Relaxed structures from a DFT study of AlHCp adsorbed on Al-terminated Al3Ti(110)

They can include metastable forms and reference structures, such as a clean host or a free molecule. Learned potentials proposed many of the starting structures, and made any amorphous part.

A slab (Al67C5H6Ti18), relaxed in rev-vdW-DF2 with the first 48 atoms held:
96
Lattice="10.842 0 0 -2.7105 12.9145 0 0 0 25" pbc="T T F"
Al 1.355 2.152 6
Al 4.066 2.152 6
Al 6.776 2.152 6
Al 9.487 2.152 6
Al -1.355 6.457 6
Al 1.355 6.457 6
Al 4.066 6.457 6
Al 6.776 6.457 6
Al -1.355 10.762 6
Al 1.355 10.762 6
Al 4.066 10.762 6
Al 6.776 10.762 6
Al 0 0 7.355
Ti 2.711 0 7.355
Al 5.421 0 7.355
Ti 8.132 0 7.355
Ti 0 4.305 7.355
Al 2.71 4.305 7.355
Ti 5.421 4.305 7.355
Al 8.132 4.305 7.355
Al 0 8.61 7.355
Ti 2.711 8.61 7.355
Al 5.421 8.61 7.355
Ti 8.131 8.61 7.355
Al 1.355 2.152 8.71
Al 4.066 2.152 8.71
Al 6.776 2.152 8.71
Al 9.487 2.152 8.71
Al -1.355 6.457 8.71
Al 1.355 6.457 8.71
Al 4.066 6.457 8.71
Al 6.776 6.457 8.71
Al -1.355 10.762 8.71
Al 1.355 10.762 8.71
Al 4.066 10.762 8.71
Al 6.776 10.762 8.71
Ti 0 0 10.066
Al 2.711 0 10.066
Ti 5.421 0 10.066
Al 8.132 0 10.066
Al 0 4.305 10.066
Ti 2.71 4.305 10.066
Al 5.421 4.305 10.066
Ti 8.132 4.305 10.066
Ti 0 8.61 10.066
Al 2.711 8.61 10.066
Ti 5.421 8.61 10.066
Al 8.131 8.61 10.066
Al 1.353 2.153 11.409
Al 4.064 2.153 11.409
Al 6.773 2.156 11.409
Al 9.486 2.155 11.411
Al 9.487 6.446 11.393
Al 1.359 6.454 11.4
Al 4.07 6.457 11.407
Al 6.777 6.455 11.393
Al -1.352 10.756 11.4
Al 1.356 10.764 11.406
Al 4.064 10.767 11.39
Al 6.781 10.762 11.423
Ti 8.114 0.007 12.785
Ti 0.007 4.31 12.778
Ti 5.418 4.313 12.781
Ti 2.718 8.614 12.782
Ti 8.149 8.582 12.76
Ti -0.009 12.913 12.785
Al 0.024 8.596 12.915
Al 5.421 8.661 12.943
Al 5.405 0.02 12.958
Al 2.713 4.301 12.956
Al 8.141 4.325 12.963
Al 8.123 12.911 12.995
Al 6.751 6.447 14.048
Al 1.373 6.452 14.044
Al -1.338 10.767 14.027
Al 4.009 10.784 14.032
Al 1.344 2.163 14.062
Al 4.063 2.162 14.065
Al 6.776 2.159 14.062
Al 9.483 2.156 14.064
Al -1.321 6.463 14.075
Al 4.063 6.466 14.051
Al 1.34 10.759 14.059
Al 6.691 10.87 14.182
Al 7.854 8.805 15.297
H 6.806 10.164 15.819
H 9.433 5.033 16.466
H 6.758 5.246 16.705
C 8.888 5.954 16.673
C 7.471 6.064 16.808
C -1.383 7.206 16.944
H -0.321 7.447 16.948
C 7.161 7.381 17.175
C 8.4 8.132 17.236
H 6.173 7.77 17.416
H 8.528 9.079 17.765

A slab (Al67C5H6Ti18), relaxed in rev-vdW-DF2 with the first 48 atoms held:
96
Lattice="10.842 0 0 -2.7105 12.9145 0 0 0 25" pbc="T T F"
Al 1.355 2.152 6
Al 4.066 2.152 6
Al 6.776 2.152 6
Al 9.487 2.152 6
Al -1.355 6.457 6
Al 1.355 6.457 6
Al 4.066 6.457 6
Al 6.776 6.457 6
Al -1.355 10.762 6
Al 1.355 10.762 6
Al 4.066 10.762 6
Al 6.776 10.762 6
Al 0 0 7.355
Ti 2.711 0 7.355
Al 5.421 0 7.355
Ti 8.132 0 7.355
Ti 0 4.305 7.355
Al 2.71 4.305 7.355
Ti 5.421 4.305 7.355
Al 8.132 4.305 7.355
Al 0 8.61 7.355
Ti 2.711 8.61 7.355
Al 5.421 8.61 7.355
Ti 8.131 8.61 7.355
Al 1.355 2.152 8.71
Al 4.066 2.152 8.71
Al 6.776 2.152 8.71
Al 9.487 2.152 8.71
Al -1.355 6.457 8.71
Al 1.355 6.457 8.71
Al 4.066 6.457 8.71
Al 6.776 6.457 8.71
Al -1.355 10.762 8.71
Al 1.355 10.762 8.71
Al 4.066 10.762 8.71
Al 6.776 10.762 8.71
Ti 0 0 10.066
Al 2.711 0 10.066
Ti 5.421 0 10.066
Al 8.132 0 10.066
Al 0 4.305 10.066
Ti 2.71 4.305 10.066
Al 5.421 4.305 10.066
Ti 8.132 4.305 10.066
Ti 0 8.61 10.066
Al 2.711 8.61 10.066
Ti 5.421 8.61 10.066
Al 8.131 8.61 10.066
Al 1.352 2.156 11.409
Al 4.065 2.155 11.412
Al 6.775 2.153 11.409
Al 9.485 2.154 11.409
Al 4.067 6.446 11.395
Al -1.35 6.457 11.408
Al 1.356 6.455 11.393
Al 6.781 6.454 11.399
Al -1.356 10.767 11.39
Al 1.361 10.762 11.423
Al 4.069 10.756 11.4
Al 6.777 10.764 11.406
Ti 2.694 0.007 12.785
Ti 8.124 -0.001 12.785
Ti 0 4.313 12.782
Ti 5.43 4.311 12.778
Ti 2.729 8.583 12.759
Ti 8.14 8.614 12.782
Al 5.446 8.596 12.916
Al 0.001 8.663 12.941
Al 10.827 0.02 12.957
Al 2.722 4.326 12.966
Al 8.137 4.301 12.957
Al 2.703 12.912 12.996
Al 1.332 6.45 14.044
Al 6.798 6.453 14.04
Al -1.411 10.785 14.032
Al 4.084 10.768 14.026
Al 1.357 2.159 14.062
Al 4.064 2.157 14.065
Al 6.767 2.164 14.062
Al 9.485 2.162 14.065
Al -1.354 6.467 14.053
Al 4.102 6.463 14.079
Al 6.761 10.76 14.059
Al 1.271 10.869 14.182
Al 2.435 8.805 15.298
H 1.379 10.157 15.818
H 4.146 5.101 16.474
H 1.468 5.225 16.735
C 3.572 6.005 16.675
C 2.154 6.066 16.833
C 4.103 7.278 16.933
H 5.156 7.557 16.917
C 1.804 7.373 17.197
C 3.018 8.167 17.237
H 0.806 7.729 17.449
H 3.121 9.121 17.758

A slab (Al67C5H6Ti18), relaxed in rev-vdW-DF2 with the first 48 atoms held:
96
Lattice="10.842 0 0 -2.7105 12.9145 0 0 0 25" pbc="T T F"
Al 1.355 2.152 6
Al 4.066 2.152 6
Al 6.776 2.152 6
Al 9.487 2.152 6
Al -1.355 6.457 6
Al 1.355 6.457 6
Al 4.066 6.457 6
Al 6.776 6.457 6
Al -1.355 10.762 6
Al 1.355 10.762 6
Al 4.066 10.762 6
Al 6.776 10.762 6
Al 0 0 7.355
Ti 2.711 0 7.355
Al 5.421 0 7.355
Ti 8.132 0 7.355
Ti 0 4.305 7.355
Al 2.71 4.305 7.355
Ti 5.421 4.305 7.355
Al 8.132 4.305 7.355
Al 0 8.61 7.355
Ti 2.711 8.61 7.355
Al 5.421 8.61 7.355
Ti 8.131 8.61 7.355
Al 1.355 2.152 8.71
Al 4.066 2.152 8.71
Al 6.776 2.152 8.71
Al 9.487 2.152 8.71
Al -1.355 6.457 8.71
Al 1.355 6.457 8.71
Al 4.066 6.457 8.71
Al 6.776 6.457 8.71
Al -1.355 10.762 8.71
Al 1.355 10.762 8.71
Al 4.066 10.762 8.71
Al 6.776 10.762 8.71
Ti 0 0 10.066
Al 2.711 0 10.066
Ti 5.421 0 10.066
Al 8.132 0 10.066
Al 0 4.305 10.066
Ti 2.71 4.305 10.066
Al 5.421 4.305 10.066
Ti 8.132 4.305 10.066
Ti 0 8.61 10.066
Al 2.711 8.61 10.066
Ti 5.421 8.61 10.066
Al 8.131 8.61 10.066
Al 1.356 2.151 11.408
Al 4.067 2.154 11.41
Al 6.778 2.157 11.409
Al 9.489 2.155 11.41
Al 6.775 6.445 11.397
Al 1.351 6.457 11.405
Al 4.062 6.454 11.401
Al 9.485 6.456 11.391
Al -1.361 10.762 11.424
Al 1.356 10.767 11.389
Al 4.065 10.764 11.404
Al 6.773 10.755 11.399
Ti 2.728 0.002 12.784
Ti 8.141 0.004 12.786
Ti -0.001 4.314 12.781
Ti 5.413 4.309 12.778
Ti 2.702 8.615 12.781
Ti 8.111 8.581 12.761
Al 5.396 8.593 12.917
Al -0.001 8.666 12.94
Al 5.438 0.023 12.956
Al 2.705 4.298 12.959
Al 8.12 4.328 12.959
Al -2.702 12.91 12.997
Al -1.334 6.449 14.046
Al 1.356 6.466 14.049
Al 4.045 6.452 14.045
Al 1.413 10.786 14.032
Al 6.76 10.764 14.027
Al 1.355 2.157 14.062
Al 4.068 2.158 14.063
Al 6.781 2.163 14.065
Al 9.494 2.165 14.062
Al 6.736 6.461 14.081
Al 4.083 10.759 14.057
Al -1.269 10.872 14.184
Al 8.415 8.803 15.299
H -1.372 10.155 15.819
H 6.674 5.1 16.474
H 9.36 5.155 16.677
C 7.275 5.988 16.67
C 8.698 6.012 16.796
C 6.781 7.269 16.955
H 5.736 7.573 16.965
C 9.088 7.306 17.165
C 7.896 8.129 17.242
H -0.741 7.635 17.395
H 7.829 9.075 17.784

A slab (Al67C5H6Ti18), relaxed in rev-vdW-DF2 with the first 48 atoms held:
96
Lattice="10.842 0 0 -2.7105 12.9145 0 0 0 25" pbc="T T F"
Al 1.355 2.152 6
Al 4.066 2.152 6
Al 6.776 2.152 6
Al 9.487 2.152 6
Al -1.355 6.457 6
Al 1.355 6.457 6
Al 4.066 6.457 6
Al 6.776 6.457 6
Al -1.355 10.762 6
Al 1.355 10.762 6
Al 4.066 10.762 6
Al 6.776 10.762 6
Al 0 0 7.355
Ti 2.711 0 7.355
Al 5.421 0 7.355
Ti 8.132 0 7.355
Ti 0 4.305 7.355
Al 2.71 4.305 7.355
Ti 5.421 4.305 7.355
Al 8.132 4.305 7.355
Al 0 8.61 7.355
Ti 2.711 8.61 7.355
Al 5.421 8.61 7.355
Ti 8.131 8.61 7.355
Al 1.355 2.152 8.71
Al 4.066 2.152 8.71
Al 6.776 2.152 8.71
Al 9.487 2.152 8.71
Al -1.355 6.457 8.71
Al 1.355 6.457 8.71
Al 4.066 6.457 8.71
Al 6.776 6.457 8.71
Al -1.355 10.762 8.71
Al 1.355 10.762 8.71
Al 4.066 10.762 8.71
Al 6.776 10.762 8.71
Ti 0 0 10.066
Al 2.711 0 10.066
Ti 5.421 0 10.066
Al 8.132 0 10.066
Al 0 4.305 10.066
Ti 2.71 4.305 10.066
Al 5.421 4.305 10.066
Ti 8.132 4.305 10.066
Ti 0 8.61 10.066
Al 2.711 8.61 10.066
Ti 5.421 8.61 10.066
Al 8.131 8.61 10.066
Al 1.353 2.154 11.407
Al 4.064 2.153 11.411
Al 6.777 2.154 11.409
Al 9.484 2.156 11.409
Al 4.068 6.449 11.388
Al -1.349 6.459 11.41
Al 1.358 6.458 11.405
Al 6.781 6.455 11.411
Al -1.356 10.766 11.388
Al 1.36 10.758 11.422
Al 4.072 10.759 11.381
Al 6.778 10.765 11.407
Ti 2.697 0.002 12.78
Ti 8.128 0 12.779
Ti 0.004 4.311 12.791
Ti 5.428 4.3 12.785
Ti 2.732 8.605 12.768
Ti 8.14 8.614 12.784
Al 5.448 8.6 12.918
Al 0.004 8.659 12.931
Al 10.832 0.016 12.956
Al 2.718 4.307 12.978
Al 8.137 4.306 12.97
Al 2.705 12.906 12.995
Al 4.106 6.446 14.013
Al 1.349 6.465 14.04
Al -1.401 10.777 14.031
Al 4.095 10.763 14.001
Al 4.063 2.148 14.066
Al 1.361 2.15 14.061
Al 6.774 2.153 14.062
Al 9.486 2.153 14.065
Al -1.347 6.471 14.063
Al 6.793 6.462 14.068
Al 6.769 10.76 14.058
Al 1.286 10.842 14.172
Al 2.481 8.847 15.409
H 1.385 10.197 15.791
H 4.758 8.593 16.8
C 3.777 8.909 17.16
H 2.661 6.939 17.303
C 2.642 8.024 17.411
H 4.094 11.044 17.715
C 3.464 10.157 17.757
C 1.697 8.771 18.169
C 2.203 10.06 18.374
H 0.724 8.403 18.49
H 1.678 10.876 18.867
